Relaxed structures from a DFT study of C at the Σ17 (530)[001] symmetric tilt grain boundary in bcc Mo

They can include metastable forms and reference structures, such as a clean host or a free molecule. Learned potentials proposed many of the starting structures, and made any amorphous part.

A periodic cell (CMo144), relaxed in r2SCAN with the first 24 atoms held:
145
Lattice="9.4523 0 0 4.7262 9.186 0 0 0 26.3686" pbc="T T T"
Mo 3.284 4.9 0.523
Mo 6.435 4.9 0.523
Mo 9.585 4.9 0.523
Mo 4.811 7.105 0.649
Mo 7.962 7.105 0.649
Mo 11.112 7.105 0.649
Mo 2.116 0.154 1.606
Mo 5.267 0.154 1.606
Mo 8.418 0.154 1.606
Mo 3.649 2.293 1.946
Mo 6.8 2.293 1.946
Mo 9.951 2.293 1.946
Mo 6.012 6.886 24.422
Mo 9.163 6.886 24.422
Mo 12.314 6.886 24.422
Mo 4.479 4.747 24.763
Mo 7.63 4.747 24.763
Mo 10.781 4.747 24.763
Mo 2.448 2.512 25.72
Mo 5.598 2.512 25.72
Mo 8.749 2.512 25.72
Mo 0.921 0.307 25.845
Mo 4.072 0.307 25.845
Mo 7.223 0.307 25.845
Mo 5.055 4.431 2.578
Mo 8.206 4.43 2.58
Mo 11.357 4.431 2.58
Mo 3.493 6.624 3.038
Mo 6.644 6.622 3.038
Mo 9.795 6.623 3.038
Mo 5.155 8.738 3.639
Mo 8.306 8.738 3.638
Mo 11.457 8.737 3.639
Mo 8.305 1.749 4.175
Mo 2.003 1.751 4.176
Mo 5.156 1.751 4.175
Mo 3.556 3.891 4.698
Mo 6.707 3.89 4.699
Mo 9.857 3.891 4.698
Mo 5.131 6.048 5.229
Mo 8.28 6.048 5.23
Mo 11.431 6.048 5.23
Mo 6.718 8.195 5.782
Mo 9.869 8.198 5.784
Mo 13.02 8.199 5.787
Mo 3.57 1.172 6.307
Mo 6.721 1.175 6.311
Mo 9.872 1.176 6.312
Mo 1.989 3.334 6.869
Mo 5.139 3.331 6.869
Mo 8.287 3.33 6.869
Mo 3.566 5.49 7.39
Mo 6.715 5.485 7.392
Mo 9.868 5.49 7.391
Mo 5.158 7.637 7.932
Mo 8.309 7.635 7.934
Mo 11.461 7.639 7.936
Mo 2.017 0.618 8.464
Mo 5.167 0.621 8.477
Mo 8.314 0.618 8.485
Mo 6.708 2.744 9.031
Mo 3.559 2.757 9.003
Mo 9.849 2.754 9.016
Mo 8.264 4.949 9.533
Mo 5.112 4.955 9.539
Mo 11.418 4.963 9.529
Mo 3.637 7.064 10.139
Mo 6.791 7.057 10.129
Mo 9.948 7.07 10.134
Mo 0.533 0.033 10.559
Mo 3.683 0.054 10.557
Mo 6.833 0.059 10.582
Mo 1.891 2.23 11.218
Mo 5.003 2.223 11.285
Mo 8.22 2.205 11.313
Mo 6.548 4.347 11.565
Mo 3.393 4.383 11.579
Mo 9.688 4.403 11.569
Mo 5.479 6.581 12.611
Mo 8.633 6.606 12.557
Mo 11.767 6.633 12.604
Mo 7.074 8.744 12.639
C 0.803 1.065 12.664
Mo 13.376 8.771 12.652
Mo 10.207 8.86 12.651
Mo 4.497 4.271 13.738
Mo 7.646 4.315 13.73
Mo 10.811 4.346 13.737
Mo 2.82 2.134 13.96
Mo 6.053 2.142 13.97
Mo 9.144 2.176 14.096
Mo 5.745 9.109 14.738
Mo 8.89 9.114 14.734
Mo 12.051 9.114 14.75
Mo 4.219 6.946 15.144
Mo 7.372 6.949 15.149
Mo 10.516 6.954 15.143
Mo 2.77 4.815 15.78
Mo 5.92 4.821 15.772
Mo 9.067 4.837 15.789
Mo 4.325 2.601 16.251
Mo 7.469 2.617 16.291
Mo 10.636 2.621 16.279
Mo 2.699 0.473 16.818
Mo 5.851 0.476 16.821
Mo 9.002 0.474 16.833
Mo 5.856 7.486 17.353
Mo 9.007 7.487 17.359
Mo 12.16 7.48 17.357
Mo 4.308 5.321 17.894
Mo 7.455 5.326 17.899
Mo 10.606 5.328 17.898
Mo 2.737 3.153 18.436
Mo 5.883 3.154 18.433
Mo 9.034 3.158 18.435
Mo 1.15 0.995 18.982
Mo 4.301 0.993 18.982
Mo 7.452 0.989 18.987
Mo 4.304 8.014 19.508
Mo 7.454 8.016 19.505
Mo 10.606 8.017 19.506
Mo 5.889 5.855 20.058
Mo 9.041 5.855 20.059
Mo 12.192 5.854 20.059
Mo 4.315 3.681 20.585
Mo 7.465 3.681 20.589
Mo 10.618 3.682 20.588
Mo 2.734 1.519 21.142
Mo 5.883 1.521 21.143
Mo 9.035 1.522 21.141
Mo 5.886 8.543 21.676
Mo 9.037 8.543 21.675
Mo 12.188 8.543 21.676
Mo 4.346 6.391 22.198
Mo 7.496 6.393 22.2
Mo 10.647 6.392 22.199
Mo 2.777 4.189 22.722
Mo 5.928 4.189 22.724
Mo 9.079 4.189 22.723
Mo 1.109 2.063 23.334
Mo 4.261 2.062 23.331
Mo 7.41 2.063 23.335
Mo 7.406 9.05 23.79
Mo 10.557 9.05 23.791
Mo 13.708 9.051 23.79

A periodic cell (CMo144), relaxed in r2SCAN with the first 24 atoms held:
145
Lattice="9.4523 0 0 4.7262 9.186 0 0 0 26.3686" pbc="T T T"
Mo 3.284 4.9 0.523
Mo 6.435 4.9 0.523
Mo 9.585 4.9 0.523
Mo 4.811 7.105 0.649
Mo 7.962 7.105 0.649
Mo 11.112 7.105 0.649
Mo 2.116 0.154 1.606
Mo 5.267 0.154 1.606
Mo 8.418 0.154 1.606
Mo 3.649 2.293 1.946
Mo 6.8 2.293 1.946
Mo 9.951 2.293 1.946
Mo 6.012 6.886 24.422
Mo 9.163 6.886 24.422
Mo 12.314 6.886 24.422
Mo 4.479 4.747 24.763
Mo 7.63 4.747 24.763
Mo 10.781 4.747 24.763
Mo 2.448 2.512 25.72
Mo 5.598 2.512 25.72
Mo 8.749 2.512 25.72
Mo 0.921 0.307 25.845
Mo 4.072 0.307 25.845
Mo 7.223 0.307 25.845
Mo 8.199 4.449 2.579
Mo 11.349 4.45 2.577
Mo 5.048 4.451 2.578
Mo 3.485 6.646 3.037
Mo 6.636 6.646 3.033
Mo 9.785 6.647 3.035
Mo 5.149 8.765 3.641
Mo 8.3 8.766 3.641
Mo 11.45 8.765 3.64
Mo 1.992 1.784 4.167
Mo 5.147 1.784 4.167
Mo 8.295 1.782 4.17
Mo 3.543 3.934 4.691
Mo 6.695 3.935 4.693
Mo 9.844 3.934 4.693
Mo 5.116 6.097 5.23
Mo 8.268 6.096 5.228
Mo 11.418 6.095 5.226
Mo 6.702 8.245 5.78
Mo 9.855 8.244 5.78
Mo 13.005 8.25 5.782
Mo 3.554 1.234 6.296
Mo 6.71 1.229 6.3
Mo 9.852 1.227 6.301
Mo 1.967 3.397 6.852
Mo 5.12 3.397 6.852
Mo 8.27 3.388 6.851
Mo 3.548 5.564 7.384
Mo 6.697 5.561 7.39
Mo 9.852 5.562 7.392
Mo 5.139 7.707 7.947
Mo 8.289 7.716 7.94
Mo 11.444 7.707 7.936
Mo 5.152 0.694 8.448
Mo 1.962 0.696 8.451
Mo 8.279 0.681 8.477
Mo 6.675 2.83 8.997
Mo 9.831 2.825 8.985
Mo 3.528 2.877 8.972
Mo 5.1 5.03 9.533
Mo 8.241 4.986 9.504
Mo 11.403 5.021 9.534
Mo 13.051 7.146 10.135
Mo 6.803 7.147 10.169
Mo 9.859 7.132 10.181
Mo 3.608 0.348 10.477
Mo 0.467 0.164 10.594
Mo 6.768 0.163 10.605
Mo 1.859 2.311 11.241
Mo 5.037 2.34 11.248
Mo 8.163 2.294 11.23
Mo 9.706 4.407 11.547
Mo 3.407 4.44 11.582
Mo 6.542 4.471 11.585
C 8.411 7.759 11.557
Mo 5.348 6.685 12.481
Mo 11.755 6.655 12.565
Mo 6.957 8.839 12.635
Mo 10.046 8.83 12.627
Mo 13.247 8.874 12.654
Mo 8.778 6.399 13.028
Mo 7.705 4.16 13.746
Mo 10.878 4.248 13.711
Mo 4.592 4.273 13.728
Mo 6.188 2.022 13.84
Mo 9.377 2.048 13.813
Mo 3.044 2.069 13.855
Mo 5.752 9 14.801
Mo 8.916 9.045 14.818
Mo 12.061 9.013 14.804
Mo 4.219 6.87 15.128
Mo 7.356 6.878 15.197
Mo 10.543 6.885 15.175
Mo 2.809 4.724 15.772
Mo 5.961 4.709 15.798
Mo 9.113 4.714 15.78
Mo 4.378 2.534 16.244
Mo 10.679 2.531 16.237
Mo 7.534 2.512 16.26
Mo 2.721 0.415 16.843
Mo 5.873 0.412 16.844
Mo 9.026 0.406 16.84
Mo 5.879 7.394 17.384
Mo 9.03 7.397 17.375
Mo 12.184 7.395 17.379
Mo 7.485 5.248 17.905
Mo 4.328 5.253 17.898
Mo 10.634 5.251 17.897
Mo 2.758 3.092 18.433
Mo 5.909 3.087 18.441
Mo 9.061 3.088 18.437
Mo 1.174 0.938 18.986
Mo 4.325 0.937 18.988
Mo 7.476 0.935 18.989
Mo 4.324 7.959 19.51
Mo 7.474 7.961 19.514
Mo 10.628 7.961 19.512
Mo 5.907 5.797 20.069
Mo 9.06 5.8 20.065
Mo 12.208 5.796 20.067
Mo 4.331 3.634 20.59
Mo 7.482 3.634 20.591
Mo 10.633 3.634 20.59
Mo 2.747 1.483 21.143
Mo 5.897 1.482 21.146
Mo 9.049 1.481 21.143
Mo 5.901 8.507 21.678
Mo 9.052 8.508 21.68
Mo 12.202 8.507 21.678
Mo 4.356 6.363 22.2
Mo 7.507 6.362 22.2
Mo 10.656 6.362 22.2
Mo 2.786 4.161 22.73
Mo 5.937 4.161 22.731
Mo 9.088 4.161 22.73
Mo 1.121 2.042 23.335
Mo 4.273 2.043 23.336
Mo 7.423 2.043 23.336
Mo 7.413 9.033 23.791
Mo 10.564 9.032 23.792
Mo 13.715 9.033 23.793

A periodic cell (CMo144), relaxed in r2SCAN with the first 24 atoms held:
145
Lattice="9.4523 0 0 4.7262 9.186 0 0 0 26.3686" pbc="T T T"
Mo 3.284 4.9 0.523
Mo 6.435 4.9 0.523
Mo 9.585 4.9 0.523
Mo 4.811 7.105 0.649
Mo 7.962 7.105 0.649
Mo 11.112 7.105 0.649
Mo 2.116 0.154 1.606
Mo 5.267 0.154 1.606
Mo 8.418 0.154 1.606
Mo 3.649 2.293 1.946
Mo 6.8 2.293 1.946
Mo 9.951 2.293 1.946
Mo 6.012 6.886 24.422
Mo 9.163 6.886 24.422
Mo 12.314 6.886 24.422
Mo 4.479 4.747 24.763
Mo 7.63 4.747 24.763
Mo 10.781 4.747 24.763
Mo 2.448 2.512 25.72
Mo 5.598 2.512 25.72
Mo 8.749 2.512 25.72
Mo 0.921 0.307 25.845
Mo 4.072 0.307 25.845
Mo 7.223 0.307 25.845
Mo 5.05 4.435 2.575
Mo 8.2 4.435 2.575
Mo 11.352 4.438 2.578
Mo 3.486 6.632 3.033
Mo 6.636 6.63 3.037
Mo 9.787 6.632 3.033
Mo 5.148 8.746 3.641
Mo 8.299 8.746 3.641
Mo 11.451 8.747 3.639
Mo 1.995 1.753 4.16
Mo 5.145 1.759 4.172
Mo 8.295 1.761 4.172
Mo 3.546 3.901 4.688
Mo 6.695 3.902 4.693
Mo 9.843 3.899 4.686
Mo 5.12 6.065 5.224
Mo 8.262 6.063 5.223
Mo 11.418 6.068 5.223
Mo 6.704 8.214 5.784
Mo 9.854 8.216 5.782
Mo 13.005 8.216 5.784
Mo 3.556 1.184 6.309
Mo 6.705 1.186 6.314
Mo 9.855 1.184 6.308
Mo 1.971 3.318 6.815
Mo 5.122 3.345 6.86
Mo 8.268 3.345 6.862
Mo 3.563 5.519 7.366
Mo 6.699 5.517 7.387
Mo 9.83 5.515 7.351
Mo 5.137 7.666 7.948
Mo 8.285 7.67 7.944
Mo 11.439 7.665 7.948
Mo 1.981 0.634 8.489
Mo 5.136 0.634 8.488
Mo 8.281 0.631 8.491
Mo 3.546 2.761 8.995
Mo 6.682 2.787 9.007
Mo 9.819 2.767 8.998
Mo 11.396 4.864 9.338
Mo 5.098 4.989 9.521
Mo 8.251 4.986 9.519
Mo 6.771 7.102 10.158
Mo 9.935 7.105 10.152
Mo 13.012 7.095 10.191
Mo 0.477 0.104 10.609
Mo 3.632 0.116 10.62
Mo 6.785 0.167 10.613
C 11.413 5.944 11.127
Mo 5.026 2.271 11.244
Mo 1.854 2.256 11.253
Mo 8.187 2.301 11.255
Mo 3.376 4.399 11.531
Mo 6.551 4.419 11.572
Mo 9.748 4.48 11.572
Mo 5.504 6.658 12.591
Mo 8.616 6.73 12.66
Mo 6.975 8.869 12.671
Mo 10.136 8.886 12.684
Mo 13.276 8.886 12.687
Mo 11.933 6.632 13.013
Mo 4.556 4.33 13.694
Mo 7.737 4.323 13.704
Mo 3.063 2.108 13.819
Mo 10.853 4.256 13.765
Mo 6.181 2.126 13.896
Mo 9.334 2.117 13.87
Mo 5.771 9.085 14.808
Mo 8.929 9.087 14.808
Mo 12.071 9.122 14.828
Mo 4.25 6.948 15.202
Mo 7.382 6.935 15.15
Mo 10.519 6.951 15.216
Mo 2.813 4.791 15.773
Mo 5.955 4.785 15.767
Mo 9.104 4.783 15.787
Mo 4.378 2.603 16.239
Mo 7.53 2.604 16.249
Mo 10.682 2.589 16.252
Mo 2.728 0.467 16.843
Mo 5.873 0.47 16.859
Mo 9.028 0.471 16.853
Mo 5.882 7.453 17.381
Mo 9.026 7.454 17.39
Mo 12.18 7.457 17.387
Mo 4.332 5.303 17.902
Mo 7.477 5.302 17.901
Mo 10.632 5.302 17.908
Mo 2.759 3.14 18.433
Mo 5.907 3.142 18.433
Mo 9.058 3.14 18.44
Mo 1.174 0.983 18.992
Mo 4.322 0.986 18.991
Mo 7.475 0.984 18.994
Mo 4.326 8.002 19.517
Mo 7.473 8.001 19.512
Mo 10.622 8.002 19.522
Mo 5.905 5.835 20.067
Mo 9.056 5.835 20.072
Mo 12.208 5.837 20.067
Mo 4.33 3.668 20.593
Mo 7.481 3.669 20.593
Mo 10.632 3.668 20.591
Mo 2.746 1.511 21.144
Mo 5.897 1.514 21.145
Mo 9.048 1.512 21.146
Mo 5.898 8.534 21.681
Mo 9.049 8.535 21.68
Mo 12.2 8.534 21.683
Mo 4.356 6.384 22.203
Mo 7.508 6.386 22.203
Mo 10.658 6.383 22.205
Mo 2.786 4.181 22.727
Mo 5.937 4.181 22.728
Mo 9.087 4.18 22.729
Mo 1.119 2.058 23.337
Mo 4.269 2.057 23.338
Mo 7.42 2.057 23.338
Mo 7.412 9.046 23.793
Mo 10.562 9.046 23.792
Mo 13.713 9.045 23.791

A periodic cell (CMo144), relaxed in r2SCAN with the first 24 atoms held:
145
Lattice="9.4523 0 0 4.7262 9.186 0 0 0 26.3686" pbc="T T T"
Mo 3.284 4.9 0.523
Mo 6.435 4.9 0.523
Mo 9.585 4.9 0.523
Mo 4.811 7.105 0.649
Mo 7.962 7.105 0.649
Mo 11.112 7.105 0.649
Mo 2.116 0.154 1.606
Mo 5.267 0.154 1.606
Mo 8.418 0.154 1.606
Mo 3.649 2.293 1.946
Mo 6.8 2.293 1.946
Mo 9.951 2.293 1.946
Mo 6.012 6.886 24.422
Mo 9.163 6.886 24.422
Mo 12.314 6.886 24.422
Mo 4.479 4.747 24.763
Mo 7.63 4.747 24.763
Mo 10.781 4.747 24.763
Mo 2.448 2.512 25.72
Mo 5.598 2.512 25.72
Mo 8.749 2.512 25.72
Mo 0.921 0.307 25.845
Mo 4.072 0.307 25.845
Mo 7.223 0.307 25.845
Mo 5.04 4.466 2.573
Mo 8.191 4.467 2.575
Mo 11.342 4.467 2.574
Mo 3.47 6.666 3.029
Mo 6.622 6.666 3.029
Mo 9.772 6.667 3.031
Mo 5.141 8.794 3.646
Mo 8.292 8.795 3.643
Mo 11.443 8.794 3.643
Mo 1.985 1.814 4.164
Mo 5.137 1.815 4.167
Mo 8.289 1.814 4.164
Mo 3.53 3.966 4.688
Mo 6.682 3.966 4.688
Mo 9.832 3.966 4.687
Mo 5.106 6.131 5.219
Mo 8.254 6.133 5.217
Mo 11.408 6.132 5.215
Mo 6.688 8.297 5.776
Mo 9.84 8.297 5.774
Mo 12.993 8.297 5.775
Mo 3.536 1.285 6.305
Mo 6.688 1.284 6.303
Mo 9.838 1.286 6.309
Mo 1.953 3.445 6.853
Mo 5.101 3.449 6.857
Mo 8.251 3.444 6.851
Mo 3.53 5.61 7.372
Mo 6.67 5.611 7.369
Mo 9.828 5.616 7.364
Mo 5.11 7.77 7.922
Mo 8.258 7.781 7.921
Mo 11.414 7.782 7.917
Mo 1.955 0.77 8.468
Mo 5.105 0.772 8.463
Mo 8.254 0.769 8.471
Mo 3.507 2.913 9.015
Mo 6.654 2.915 9.003
Mo 9.811 2.929 9.018
Mo 5.089 5.092 9.545
Mo 8.217 5.102 9.502
Mo 11.413 5.106 9.504
Mo 9.882 7.297 10.046
Mo 6.725 7.239 10.079
Mo 13.029 7.229 10.08
Mo 0.431 0.212 10.565
Mo 6.73 0.248 10.589
Mo 3.576 0.258 10.583
Mo 5.017 2.384 11.234
Mo 1.801 2.387 11.272
Mo 8.216 2.383 11.253
Mo 9.75 4.817 11.501
Mo 3.417 4.559 11.619
Mo 6.565 4.567 11.622
Mo 5.277 6.755 12.379
Mo 8.38 6.821 12.372
Mo 11.58 6.775 12.371
C 9.629 3.102 12.611
Mo 6.885 8.948 12.633
Mo 10.037 8.922 12.636
Mo 13.186 8.893 12.63
Mo 4.724 4.247 13.709
Mo 7.969 4.217 13.666
Mo 11.052 4.188 13.711
Mo 6.245 2.053 13.78
Mo 3.131 2.028 13.869
Mo 9.274 1.824 14.126
Mo 5.757 8.862 14.826
Mo 8.889 8.922 14.799
Mo 12.022 8.909 14.798
Mo 10.491 6.758 15.039
Mo 4.183 6.764 15.072
Mo 7.357 6.755 15.063
Mo 2.879 4.62 15.839
Mo 6.025 4.609 15.809
Mo 9.169 4.618 15.837
Mo 4.423 2.449 16.226
Mo 1.286 2.448 16.276
Mo 7.555 2.449 16.256
Mo 2.737 0.317 16.846
Mo 5.884 0.32 16.834
Mo 9.03 0.305 16.867
Mo 5.893 7.303 17.366
Mo 9.046 7.308 17.352
Mo 12.194 7.314 17.36
Mo 4.36 5.183 17.901
Mo 7.509 5.184 17.9
Mo 10.662 5.189 17.903
Mo 5.934 3.013 18.447
Mo 9.085 3.009 18.45
Mo 2.785 3.013 18.455
Mo 1.194 0.863 18.987
Mo 4.346 0.869 18.98
Mo 7.492 0.866 18.987
Mo 4.342 7.893 19.514
Mo 7.493 7.896 19.506
Mo 10.643 7.9 19.502
Mo 5.925 5.745 20.066
Mo 9.076 5.745 20.065
Mo 12.226 5.746 20.068
Mo 4.349 3.582 20.593
Mo 7.497 3.584 20.592
Mo 10.649 3.584 20.595
Mo 2.762 1.433 21.146
Mo 5.913 1.432 21.147
Mo 9.063 1.434 21.144
Mo 5.914 8.465 21.677
Mo 9.064 8.466 21.674
Mo 12.214 8.466 21.677
Mo 4.364 6.328 22.198
Mo 7.516 6.329 22.196
Mo 10.665 6.33 22.196
Mo 2.792 4.131 22.737
Mo 5.944 4.131 22.736
Mo 9.095 4.131 22.737
Mo 1.131 2.02 23.338
Mo 4.281 2.02 23.337
Mo 7.433 2.02 23.338
Mo 7.421 9.012 23.793
Mo 10.571 9.012 23.793
Mo 13.723 9.012 23.792

A periodic cell (CMo144), relaxed in r2SCAN with the first 24 atoms held:
145
Lattice="9.4523 0 0 4.7262 9.186 0 0 0 26.3686" pbc="T T T"
Mo 3.284 4.9 0.523
Mo 6.435 4.9 0.523
Mo 9.585 4.9 0.523
Mo 4.811 7.105 0.649
Mo 7.962 7.105 0.649
Mo 11.112 7.105 0.649
Mo 2.116 0.154 1.606
Mo 5.267 0.154 1.606
Mo 8.418 0.154 1.606
Mo 3.649 2.293 1.946
Mo 6.8 2.293 1.946
Mo 9.951 2.293 1.946
Mo 6.012 6.886 24.422
Mo 9.163 6.886 24.422
Mo 12.314 6.886 24.422
Mo 4.479 4.747 24.763
Mo 7.63 4.747 24.763
Mo 10.781 4.747 24.763
Mo 2.448 2.512 25.72
Mo 5.598 2.512 25.72
Mo 8.749 2.512 25.72
Mo 0.921 0.307 25.845
Mo 4.072 0.307 25.845
Mo 7.223 0.307 25.845
Mo 5.048 4.419 2.575
Mo 8.199 4.42 2.576
Mo 11.35 4.42 2.575
Mo 3.488 6.616 3.032
Mo 6.638 6.616 3.035
Mo 9.786 6.615 3.033
Mo 5.146 8.731 3.637
Mo 8.295 8.73 3.636
Mo 11.445 8.729 3.634
Mo 1.987 1.74 4.177
Mo 5.14 1.741 4.179
Mo 8.291 1.74 4.176
Mo 3.539 3.873 4.696
Mo 6.689 3.879 4.696
Mo 9.838 3.872 4.697
Mo 5.109 6.026 5.216
Mo 8.253 6.029 5.22
Mo 11.409 6.034 5.216
Mo 6.697 8.175 5.773
Mo 9.847 8.182 5.775
Mo 12.997 8.184 5.772
Mo 3.543 1.16 6.315
Mo 6.692 1.164 6.307
Mo 9.843 1.161 6.319
Mo 1.955 3.312 6.87
Mo 5.103 3.306 6.879
Mo 8.253 3.304 6.868
Mo 3.548 5.47 7.37
Mo 6.688 5.453 7.392
Mo 9.819 5.464 7.372
Mo 5.127 7.586 7.898
Mo 8.284 7.594 7.919
Mo 11.429 7.638 7.897
Mo 1.993 0.551 8.447
Mo 5.134 0.595 8.469
Mo 8.277 0.586 8.471
Mo 6.662 2.713 9.042
Mo 3.459 2.705 9.078
Mo 9.849 2.689 9.094
Mo 11.378 5.079 9.431
Mo 5.066 4.914 9.54
Mo 8.221 4.91 9.546
Mo 3.626 7.033 10.15
Mo 6.78 7.007 10.134
Mo 9.913 7.059 10.146
Mo 3.672 0.007 10.532
C 1.857 3.263 10.481
Mo 5.225 9.109 10.482
Mo 11.529 9.176 10.539
Mo 4.956 2.172 11.337
Mo 8.025 2.15 11.391
Mo 3.323 4.317 11.564
Mo 9.685 4.31 11.561
Mo 6.488 4.35 11.588
Mo 1.519 1.839 11.926
Mo 5.501 6.632 12.633
Mo 8.69 6.573 12.628
Mo 13.48 8.856 12.642
Mo 11.836 6.653 12.695
Mo 7.213 8.714 12.668
Mo 10.293 8.85 12.664
Mo 4.511 4.32 13.732
Mo 7.649 4.33 13.744
Mo 10.793 4.374 13.763
Mo 6.051 2.178 14.013
Mo 2.909 2.19 14.113
Mo 9.168 2.211 14.082
Mo 5.823 9.184 14.702
Mo 8.967 9.156 14.749
Mo 12.121 9.175 14.727
Mo 4.266 7.001 15.139
Mo 7.41 6.976 15.175
Mo 10.568 6.997 15.159
Mo 2.8 4.869 15.786
Mo 5.946 4.855 15.779
Mo 9.096 4.867 15.788
Mo 4.37 2.648 16.298
Mo 7.513 2.649 16.299
Mo 10.671 2.657 16.295
Mo 2.747 0.501 16.837
Mo 5.905 0.504 16.831
Mo 9.056 0.504 16.821
Mo 5.895 7.521 17.353
Mo 9.046 7.516 17.368
Mo 12.2 7.521 17.359
Mo 4.338 5.36 17.902
Mo 7.485 5.358 17.907
Mo 10.639 5.358 17.908
Mo 2.767 3.185 18.446
Mo 5.917 3.182 18.442
Mo 9.064 3.184 18.443
Mo 1.178 1.019 18.99
Mo 4.329 1.018 18.994
Mo 7.483 1.015 18.992
Mo 4.332 8.04 19.511
Mo 7.481 8.039 19.513
Mo 10.634 8.04 19.512
Mo 5.912 5.878 20.063
Mo 9.064 5.877 20.066
Mo 12.215 5.878 20.063
Mo 4.336 3.703 20.593
Mo 7.487 3.701 20.594
Mo 10.637 3.701 20.596
Mo 2.752 1.537 21.147
Mo 5.902 1.538 21.148
Mo 9.054 1.538 21.147
Mo 5.901 8.559 21.679
Mo 9.052 8.559 21.68
Mo 12.203 8.559 21.678
Mo 4.36 6.406 22.203
Mo 7.511 6.406 22.204
Mo 10.662 6.407 22.203
Mo 2.788 4.2 22.724
Mo 5.939 4.2 22.726
Mo 9.09 4.2 22.725
Mo 1.117 2.071 23.337
Mo 4.267 2.071 23.336
Mo 7.418 2.07 23.336
Mo 7.412 9.057 23.793
Mo 10.562 9.058 23.793
Mo 13.714 9.058 23.792

A periodic cell (CMo144), relaxed in r2SCAN with the first 24 atoms held:
145
Lattice="9.4523 0 0 4.7262 9.186 0 0 0 26.3686" pbc="T T T"
Mo 3.284 4.9 0.523
Mo 6.435 4.9 0.523
Mo 9.585 4.9 0.523
Mo 4.811 7.105 0.649
Mo 7.962 7.105 0.649
Mo 11.112 7.105 0.649
Mo 2.116 0.154 1.606
Mo 5.267 0.154 1.606
Mo 8.418 0.154 1.606
Mo 3.649 2.293 1.946
Mo 6.8 2.293 1.946
Mo 9.951 2.293 1.946
Mo 6.012 6.886 24.422
Mo 9.163 6.886 24.422
Mo 12.314 6.886 24.422
Mo 4.479 4.747 24.763
Mo 7.63 4.747 24.763
Mo 10.781 4.747 24.763
Mo 2.448 2.512 25.72
Mo 5.598 2.512 25.72
Mo 8.749 2.512 25.72
Mo 0.921 0.307 25.845
Mo 4.072 0.307 25.845
Mo 7.223 0.307 25.845
Mo 5.06 4.431 2.575
Mo 8.212 4.431 2.579
Mo 11.361 4.43 2.575
Mo 3.501 6.627 3.032
Mo 6.653 6.625 3.031
Mo 9.804 6.626 3.033
Mo 5.162 8.739 3.635
Mo 8.315 8.738 3.631
Mo 11.465 8.741 3.634
Mo 2.013 1.753 4.169
Mo 5.167 1.756 4.173
Mo 8.316 1.753 4.17
Mo 3.567 3.897 4.69
Mo 6.72 3.896 4.693
Mo 9.868 3.897 4.691
Mo 5.142 6.051 5.223
Mo 8.292 6.054 5.224
Mo 11.444 6.056 5.222
Mo 6.733 8.2 5.773
Mo 9.884 8.204 5.78
Mo 13.035 8.209 5.78
Mo 3.588 1.174 6.29
Mo 6.74 1.18 6.303
Mo 9.889 1.182 6.303
Mo 2.01 3.341 6.85
Mo 5.16 3.339 6.866
Mo 8.304 3.337 6.859
Mo 3.59 5.507 7.375
Mo 6.739 5.495 7.382
Mo 9.889 5.499 7.383
Mo 5.181 7.646 7.925
Mo 8.333 7.642 7.929
Mo 11.484 7.652 7.929
Mo 2.039 0.617 8.445
Mo 5.189 0.624 8.475
Mo 8.332 0.633 8.484
Mo 3.605 2.768 8.95
Mo 6.736 2.756 9.01
Mo 9.878 2.765 8.996
Mo 5.142 4.965 9.528
Mo 8.281 4.954 9.529
Mo 11.444 4.968 9.506
Mo 3.662 7.082 10.12
Mo 6.811 7.064 10.12
Mo 9.97 7.086 10.128
Mo 0.556 0.024 10.567
Mo 3.699 0.057 10.567
Mo 6.855 0.083 10.588
Mo 2.004 2.207 11.103
Mo 5.075 2.222 11.257
Mo 8.335 2.213 11.342
Mo 3.453 4.406 11.529
Mo 9.757 4.463 11.535
Mo 6.585 4.365 11.566
Mo 11.776 6.662 12.547
C 10.219 2.502 12.649
Mo 5.472 6.608 12.591
Mo 8.61 6.642 12.601
Mo 7.051 8.796 12.64
Mo 10.202 8.853 12.649
Mo 13.366 8.809 12.652
Mo 4.467 4.279 13.731
Mo 7.594 4.319 13.772
Mo 10.755 4.393 13.758
Mo 2.716 2.122 13.952
Mo 5.977 2.121 14.005
Mo 9.029 2.098 14.206
Mo 5.714 9.076 14.742
Mo 8.864 9.122 14.733
Mo 12.023 9.093 14.751
Mo 4.191 6.926 15.149
Mo 10.485 6.944 15.142
Mo 7.343 6.944 15.154
Mo 2.755 4.793 15.791
Mo 5.889 4.807 15.781
Mo 9.038 4.809 15.809
Mo 4.296 2.592 16.272
Mo 7.422 2.603 16.345
Mo 10.608 2.609 16.298
Mo 2.677 0.464 16.823
Mo 5.822 0.459 16.827
Mo 8.975 0.448 16.858
Mo 5.831 7.471 17.364
Mo 8.981 7.477 17.363
Mo 12.132 7.466 17.362
Mo 4.281 5.311 17.904
Mo 7.428 5.325 17.912
Mo 10.583 5.318 17.904
Mo 2.717 3.139 18.448
Mo 5.861 3.144 18.438
Mo 9.011 3.144 18.455
Mo 1.13 0.984 18.993
Mo 4.279 0.983 18.992
Mo 7.43 0.975 19.005
Mo 4.287 8.002 19.517
Mo 7.436 8.011 19.513
Mo 10.588 8.007 19.511
Mo 5.875 5.846 20.065
Mo 9.026 5.849 20.066
Mo 12.177 5.847 20.064
Mo 4.3 3.675 20.594
Mo 7.452 3.674 20.597
Mo 10.604 3.675 20.597
Mo 5.869 1.515 21.147
Mo 9.022 1.514 21.15
Mo 2.72 1.513 21.15
Mo 5.876 8.537 21.682
Mo 9.026 8.538 21.681
Mo 12.176 8.536 21.684
Mo 4.335 6.388 22.203
Mo 7.487 6.389 22.204
Mo 10.637 6.388 22.203
Mo 2.77 4.185 22.725
Mo 5.921 4.184 22.728
Mo 9.072 4.184 22.727
Mo 1.102 2.06 23.339
Mo 4.253 2.059 23.337
Mo 7.403 2.06 23.339
Mo 7.402 9.047 23.795
Mo 10.552 9.047 23.794
Mo 13.703 9.048 23.795
